Relaxed crystal structures

ZrTi2Sb (Cmcm), relaxed in r2SCAN:
{"group": "Cmcm", "cell": {"a": 3.961, "b": 20.367, "c": 3.966}, "sites": [["Zr", "4c", 0, 0.1987, 0.25], ["Ti", "4c", 0, 0.5535, 0.25], ["Ti", "4c", 0, 0.9469, 0.25], ["Sb", "4c", 0, 0.344, 0.25]]}

ZrTi2Sb (P42/mmc), relaxed in r2SCAN:
{"group": "P4_2/mmc", "cell": {"a": 5.4, "c": 5.32}, "sites": [["Zr", "2e", 0, 0, 0.25], ["Sb", "2c", 0, 0.5, 0], ["Ti", "4k", 0.2579, 0.5, 0.5]]}

ZrTi2Sb (Cmcm), relaxed in PBEsol:
{"group": "Cmcm", "cell": {"a": 3.917, "b": 20.06, "c": 3.919}, "sites": [["Zr", "4c", 0, 0.1981, 0.25], ["Ti", "4c", 0, 0.5518, 0.25], ["Ti", "4c", 0, 0.9487, 0.25], ["Sb", "4c", 0, 0.3448, 0.25]]}
